Relaxed structures from a DFT study of a vacancy of O next to interstitial H in Sc2O3 (Ia-3)

They can include metastable forms and reference structures, such as a clean host or a free molecule. Learned potentials proposed many of the starting structures, and made any amorphous part.

A periodic cell (HO95Sc64, charge -1), relaxed in HSE06:
160
Lattice="0 9.8249 9.8249 -9.8249 -9.8249 0 0 -9.8249 9.8249" pbc="T T T"
O -1.445 -1.175 1.054
O -3.849 -3.436 1.17
O -6.083 -5.982 1.518
Sc -2.512 -2.387 2.397
Sc -7.372 -7.368 2.451
Sc -4.562 -4.909 2.461
Sc -0.352 0.001 2.455
O -8.654 -8.757 3.396
O -6.087 -3.851 3.407
O -3.745 -1.068 3.466
O -5.978 -8.307 3.744
O -3.841 -6.429 3.749
O -1.075 -1.506 3.74
O -8.301 -6.083 3.842
O -3.399 -3.739 3.835
O -1.496 1.178 3.862
Sc -9.821 -7.366 4.566
Sc -4.916 -2.455 4.569
Sc -7.367 -9.471 4.911
Sc -2.458 -5.256 4.909
Sc -7.37 -4.564 4.913
Sc -2.456 -0.343 4.914
Sc -4.91 -7.365 5.265
Sc -0.002 -2.451 5.261
O -8.303 -10.988 5.984
O -3.391 -8.657 5.979
O -6.43 -6.08 5.978
O -1.516 -3.744 5.982
O -3.395 1.17 5.991
O -8.752 -8.309 6.081
O -1.07 -6.427 6.078
O -5.982 -3.399 6.084
O -3.846 -1.519 6.1
O -1.069 3.388 6.086
O -8.657 -13.664 6.434
O -6.076 -8.752 6.42
O -3.748 -5.981 6.43
O -8.653 -3.844 6.435
O -1.161 -1.071 6.434
Sc -4.543 -9.828 7.347
Sc -7.344 -12.286 7.39
Sc -9.467 -9.829 7.37
Sc -7.364 -7.374 7.37
Sc -2.449 -7.384 7.385
Sc -5.267 -4.91 7.365
Sc -0.352 -4.915 7.369
Sc -7.37 -2.451 7.365
Sc -2.457 -2.454 7.37
Sc -4.559 0.002 7.37
Sc -2.461 2.46 7.37
Sc -0.347 4.908 7.367
O -8.666 -15.81 8.312
O -6.055 -10.87 8.323
O -1.158 -8.746 8.289
O -8.659 -5.986 8.306
O -3.748 -3.845 8.309
O -6.076 -1.069 8.31
O -1.166 1.064 8.309
O -3.318 -10.989 8.599
O -5.988 -6.417 8.647
O -1.057 6.417 8.646
O -8.753 -11.345 8.661
O -3.853 -8.326 8.689
O -1.073 -3.399 8.661
O -8.751 -1.516 8.654
O -3.846 1.517 8.664
O -6.428 -13.562 8.763
O -8.308 -8.658 8.761
O -1.524 -6.077 8.759
O -6.432 -3.744 8.758
O -3.397 -1.166 8.762
O -1.514 3.742 8.759
Sc -4.825 -12.149 9.541
Sc -0.023 -7.388 9.475
Sc -4.915 -2.458 9.471
Sc 0 2.454 9.472
Sc -7.368 -15.075 9.821
Sc -7.378 -10.191 9.835
Sc -7.373 -5.267 9.825
Sc -2.46 -4.563 9.826
Sc -7.369 -0.353 9.822
Sc -2.461 0.356 9.825
Sc -2.455 5.263 9.822
Sc -2.527 -9.543 9.867
Sc -4.913 -7.343 10.172
Sc -9.817 -2.464 10.17
Sc -0.008 -2.459 10.181
Sc -4.916 2.462 10.18
H -3.936 -10.619 10.817
O -8.336 -13.581 10.898
O -6.366 -8.682 10.88
O -3.392 -6.087 10.905
O -8.304 -3.752 10.897
O -1.533 -1.167 10.89
O -6.428 1.165 10.89
O -3.395 3.738 10.893
O -8.767 -16.268 10.994
O -6.119 -11.42 10.985
O -1.121 -8.317 10.999
O -8.754 -6.435 10.988
O -3.85 -3.403 10.989
O -5.977 -1.519 10.989
O -1.075 1.519 10.989
O -8.699 -10.892 11.346
O -6.085 -5.974 11.337
O -1.177 -3.848 11.341
O -8.64 -1.067 11.345
O -3.749 1.072 11.344
O -1.172 5.988 11.335
Sc -5.185 -9.89 12.183
Sc -9.477 -14.745 12.281
Sc -7.397 -12.281 12.298
Sc -7.343 -7.388 12.287
Sc -2.455 -7.359 12.299
Sc -9.477 -4.911 12.278
Sc -4.562 -4.917 12.287
Sc -7.37 -2.456 12.28
Sc -2.461 -2.459 12.277
Sc -5.268 0.002 12.276
Sc -0.365 0.003 12.278
Sc -2.458 2.461 12.28
O -8.66 -8.757 13.21
O -1.159 -5.966 13.242
O -6.082 -3.847 13.22
O -3.748 -1.068 13.199
O -1.165 3.845 13.22
O -8.774 -13.241 13.582
O -5.99 -8.297 13.579
O -3.846 -6.404 13.588
O -8.757 -3.396 13.572
O -1.072 -1.519 13.562
O -6.424 -10.998 13.663
O -8.303 -6.08 13.664
O -3.396 -3.742 13.666
O -6.431 -1.164 13.663
O -1.518 1.17 13.667
Sc -9.819 -7.368 14.383
Sc -4.915 -2.456 14.371
Sc -7.346 -9.473 14.715
Sc -2.457 -5.265 14.742
Sc -7.368 -4.561 14.744
Sc -2.454 -0.356 14.726
Sc -9.819 -12.28 15.086
Sc -4.917 -7.372 15.082
O -8.3 -10.993 15.801
O -6.43 -6.072 15.815
O -1.494 -3.759 15.784
O -8.75 -8.306 15.896
O -5.978 -3.389 15.903
O -3.842 -1.52 15.854
O -1.156 -1.071 16.226
O -6.076 -8.756 16.259
O -3.744 -5.974 16.269
Sc -9.478 -9.819 17.189
Sc -7.37 -7.366 17.193
Sc -5.261 -4.888 17.22
Sc -2.453 -2.477 17.155
O -3.739 -3.825 18.145
O -5.983 -6.426 18.489
O -8.31 -8.661 18.583

A periodic cell (HO95Sc64, charge -1), relaxed in DD-r2SCAN (23.5% exact exchange):
160
Lattice="0 9.7988 9.7988 -9.7988 -9.7988 0 0 -9.7988 9.7988" pbc="T T T"
O -1.444 -1.173 1.052
O -3.839 -3.424 1.169
O -6.068 -5.965 1.516
Sc -7.352 -7.348 2.446
Sc -2.501 -2.385 2.397
Sc -0.349 0.001 2.449
Sc -4.553 -4.895 2.455
O -8.631 -8.734 3.387
O -6.072 -3.842 3.398
O -3.733 -1.065 3.457
O -5.961 -8.285 3.734
O -3.832 -6.412 3.739
O -1.071 -1.505 3.731
O -8.279 -6.068 3.834
O -3.389 -3.729 3.827
O -1.494 1.173 3.853
Sc -9.796 -7.347 4.556
Sc -4.903 -2.447 4.559
Sc -7.348 -9.448 4.899
Sc -2.451 -5.241 4.897
Sc -7.351 -4.554 4.902
Sc -2.449 -0.341 4.903
Sc -0.001 -2.445 5.247
Sc -4.897 -7.346 5.25
O -8.28 -10.96 5.969
O -3.382 -8.633 5.963
O -6.414 -6.065 5.963
O -1.512 -3.734 5.967
O -3.386 1.167 5.976
O -8.73 -8.286 6.067
O -1.066 -6.411 6.064
O -5.966 -3.389 6.069
O -3.836 -1.516 6.085
O -1.066 3.378 6.071
O -8.633 -13.629 6.419
O -6.061 -8.73 6.404
O -3.738 -5.964 6.415
O -8.63 -3.835 6.42
O -1.159 -1.068 6.419
Sc -4.532 -9.803 7.328
Sc -5.252 -4.897 7.347
Sc -7.35 -2.444 7.347
Sc -0.345 4.895 7.348
Sc -7.325 -12.251 7.372
Sc -9.444 -9.803 7.352
Sc -7.344 -7.355 7.352
Sc -2.444 -7.364 7.367
Sc -0.349 -4.902 7.351
Sc -2.45 -2.448 7.352
Sc -4.55 0.002 7.352
Sc -2.455 2.453 7.352
O -8.643 -15.767 8.292
O -6.04 -10.84 8.302
O -1.157 -8.725 8.27
O -8.636 -5.97 8.284
O -3.738 -3.835 8.288
O -6.061 -1.065 8.288
O -1.164 1.061 8.288
O -8.731 -11.315 8.639
O -3.308 -10.96 8.575
O -5.971 -6.401 8.625
O -1.069 -3.389 8.639
O -8.729 -1.512 8.632
O -3.837 1.514 8.642
O -1.054 6.4 8.624
O -6.407 -13.522 8.745
O -8.287 -8.635 8.739
O -3.844 -8.303 8.665
O -1.52 -6.061 8.737
O -6.415 -3.734 8.737
O -3.388 -1.163 8.74
O -1.511 3.732 8.738
Sc -4.902 -2.451 9.449
Sc -4.814 -12.118 9.518
Sc -0.024 -7.368 9.454
Sc 0 2.448 9.45
Sc -7.349 -15.032 9.797
Sc -7.36 -10.162 9.811
Sc -2.521 -9.518 9.841
Sc -7.353 -5.251 9.8
Sc -2.454 -4.552 9.802
Sc -7.35 -0.35 9.797
Sc -2.455 0.353 9.8
Sc -2.449 5.248 9.797
Sc -4.899 -7.324 10.145
Sc -9.792 -2.457 10.142
Sc -0.009 -2.452 10.153
Sc -4.903 2.455 10.152
H -3.935 -10.58 10.781
O -8.314 -13.545 10.87
O -6.353 -8.658 10.852
O -3.383 -6.068 10.877
O -8.282 -3.741 10.868
O -1.53 -1.164 10.861
O -6.412 1.162 10.862
O -3.386 3.728 10.864
O -8.744 -16.225 10.966
O -6.105 -11.391 10.957
O -1.116 -8.295 10.972
O -8.731 -6.419 10.961
O -3.841 -3.393 10.961
O -5.961 -1.515 10.961
O -1.072 1.516 10.961
O -8.677 -10.863 11.318
O -6.069 -5.958 11.309
O -1.175 -3.838 11.313
O -8.617 -1.063 11.316
O -3.739 1.069 11.315
O -1.169 5.971 11.308
Sc -9.455 -14.706 12.25
Sc -5.169 -9.861 12.152
Sc -9.454 -4.898 12.247
Sc -2.455 -2.452 12.246
Sc -7.351 -2.45 12.248
Sc -5.252 0.002 12.245
Sc -0.362 0.003 12.246
Sc -2.452 2.455 12.249
Sc -7.378 -12.248 12.267
Sc -7.324 -7.368 12.255
Sc -2.452 -7.342 12.266
Sc -4.552 -4.904 12.255
O -8.638 -8.734 13.176
O -1.157 -5.95 13.208
O -6.066 -3.837 13.186
O -3.738 -1.064 13.165
O -1.162 3.835 13.186
O -8.753 -13.206 13.547
O -5.973 -8.277 13.542
O -8.734 -3.387 13.537
O -1.068 -1.516 13.526
O -6.407 -10.969 13.628
O -3.837 -6.387 13.553
O -8.281 -6.064 13.63
O -3.387 -3.732 13.632
O -6.415 -1.161 13.629
O -1.515 1.167 13.633
Sc -9.793 -7.349 14.348
Sc -4.902 -2.449 14.336
Sc -7.327 -9.45 14.677
Sc -2.451 -5.25 14.703
Sc -7.349 -4.55 14.706
Sc -2.448 -0.353 14.688
Sc -9.793 -12.247 15.045
Sc -4.905 -7.352 15.042
O -1.49 -3.749 15.742
O -8.278 -10.964 15.759
O -6.413 -6.056 15.774
O -3.833 -1.517 15.813
O -8.728 -8.284 15.856
O -5.962 -3.38 15.862
O -6.061 -8.733 16.218
O -3.734 -5.957 16.227
O -1.154 -1.067 16.185
Sc -9.456 -9.794 17.145
Sc -7.351 -7.346 17.15
Sc -2.446 -2.47 17.11
Sc -5.245 -4.875 17.175
O -3.729 -3.815 18.097
O -5.967 -6.408 18.441
O -8.288 -8.637 18.535

A periodic cell (HO95Sc64, charge -1), relaxed in r2SCAN:
160
Lattice="0 9.8338 9.8338 -9.8338 -9.8338 0 0 -9.8338 9.8338" pbc="T T T"
O -1.448 -1.178 1.053
O -3.856 -3.435 1.174
O -6.092 -5.984 1.522
Sc -2.514 -2.387 2.4
Sc -7.379 -7.375 2.454
Sc -4.568 -4.912 2.464
Sc -0.353 0.001 2.458
O -8.661 -8.768 3.399
O -6.095 -3.857 3.41
O -3.747 -1.064 3.47
O -5.98 -8.314 3.746
O -1.073 -1.509 3.743
O -3.848 -6.435 3.751
O -8.308 -6.091 3.85
O -3.4 -3.739 3.842
O -1.499 1.181 3.869
Sc -9.83 -7.373 4.573
Sc -4.921 -2.457 4.574
Sc -7.374 -9.481 4.917
Sc -2.461 -5.259 4.914
Sc -7.378 -4.569 4.919
Sc -2.458 -0.343 4.921
Sc -4.914 -7.372 5.27
Sc -0.002 -2.453 5.267
O -8.31 -11.001 5.988
O -3.394 -8.663 5.982
O -6.437 -6.088 5.981
O -1.518 -3.745 5.986
O -3.397 1.172 5.996
O -8.764 -8.316 6.091
O -1.068 -6.433 6.086
O -5.985 -3.401 6.092
O -3.852 -1.522 6.109
O -1.068 3.389 6.095
O -8.663 -13.679 6.443
O -6.084 -8.763 6.428
O -3.75 -5.983 6.438
O -8.659 -3.851 6.444
O -1.164 -1.069 6.444
Sc -7.351 -12.297 7.399
Sc -9.477 -9.838 7.378
Sc -4.547 -9.837 7.353
Sc -7.371 -7.381 7.379
Sc -2.452 -7.39 7.392
Sc -5.272 -4.915 7.372
Sc -0.352 -4.919 7.377
Sc -7.377 -2.453 7.373
Sc -2.459 -2.457 7.378
Sc -4.564 0.002 7.379
Sc -2.464 2.462 7.379
Sc -0.347 4.912 7.374
O -8.672 -15.821 8.321
O -6.063 -10.877 8.331
O -1.16 -8.757 8.294
O -8.666 -5.989 8.314
O -3.75 -3.852 8.317
O -6.084 -1.067 8.318
O -1.169 1.062 8.317
O -3.32 -11.002 8.609
O -8.764 -11.357 8.669
O -3.858 -8.333 8.696
O -5.99 -6.424 8.653
O -1.071 -3.402 8.669
O -8.762 -1.519 8.661
O -3.853 1.52 8.672
O -1.056 6.424 8.652
O -6.433 -13.57 8.778
O -8.315 -8.664 8.774
O -1.526 -6.085 8.771
O -6.439 -3.745 8.77
O -3.399 -1.169 8.775
O -1.517 3.744 8.772
Sc -4.83 -12.159 9.548
Sc -0.023 -7.395 9.485
Sc -4.919 -2.461 9.481
Sc 0 2.456 9.483
Sc -7.375 -15.087 9.832
Sc -7.386 -10.2 9.846
Sc -7.381 -5.27 9.835
Sc -2.463 -4.569 9.836
Sc -7.376 -0.353 9.832
Sc -2.464 0.356 9.835
Sc -2.457 5.268 9.833
Sc -2.523 -9.55 9.87
Sc -4.919 -7.35 10.178
Sc -9.826 -2.467 10.18
Sc -0.009 -2.462 10.191
Sc -4.921 2.464 10.19
H -3.944 -10.595 10.827
O -8.343 -13.591 10.907
O -6.372 -8.689 10.89
O -3.394 -6.099 10.914
O -8.311 -3.753 10.905
O -1.536 -1.17 10.898
O -6.435 1.168 10.899
O -3.398 3.741 10.901
O -8.778 -16.284 11.007
O -6.123 -11.434 10.998
O -1.123 -8.324 11.011
O -8.765 -6.442 11.002
O -3.858 -3.408 11.003
O -5.98 -1.522 11.002
O -1.073 1.522 11.002
O -6.093 -5.978 11.349
O -1.175 5.992 11.349
O -8.705 -10.9 11.359
O -1.181 -3.856 11.354
O -8.646 -1.065 11.357
O -3.751 1.071 11.357
Sc -5.198 -9.902 12.198
Sc -9.487 -14.759 12.294
Sc -7.406 -12.293 12.311
Sc -7.35 -7.395 12.299
Sc -2.452 -7.362 12.313
Sc -9.487 -4.915 12.29
Sc -4.568 -4.923 12.3
Sc -7.377 -2.459 12.292
Sc -2.464 -2.462 12.29
Sc -5.272 0.002 12.289
Sc -0.365 0.003 12.29
Sc -2.461 2.464 12.293
O -8.666 -8.768 13.222
O -6.09 -3.855 13.232
O -3.75 -1.067 13.211
O -1.168 3.851 13.232
O -1.163 -5.968 13.255
O -8.786 -13.253 13.594
O -5.991 -8.304 13.589
O -3.853 -6.414 13.599
O -8.768 -3.398 13.584
O -1.07 -1.522 13.573
O -6.432 -11.01 13.68
O -8.31 -6.088 13.68
O -3.399 -3.745 13.683
O -6.439 -1.168 13.68
O -1.52 1.173 13.684
Sc -9.828 -7.375 14.398
Sc -4.92 -2.459 14.386
Sc -7.353 -9.482 14.73
Sc -2.457 -0.356 14.74
Sc -2.46 -5.27 14.758
Sc -7.376 -4.566 14.759
Sc -9.828 -12.291 15.101
Sc -4.922 -7.379 15.098
O -8.307 -11.004 15.813
O -6.437 -6.079 15.828
O -1.496 -3.762 15.795
O -8.761 -8.312 15.914
O -5.981 -3.392 15.921
O -3.849 -1.523 15.871
O -1.16 -1.07 16.243
O -6.084 -8.767 16.276
O -3.746 -5.976 16.286
Sc -9.487 -9.829 17.205
Sc -7.377 -7.372 17.211
Sc -5.266 -4.892 17.237
Sc -2.455 -2.48 17.17
O -3.742 -3.831 18.162
O -5.986 -6.432 18.505
O -8.316 -8.667 18.604
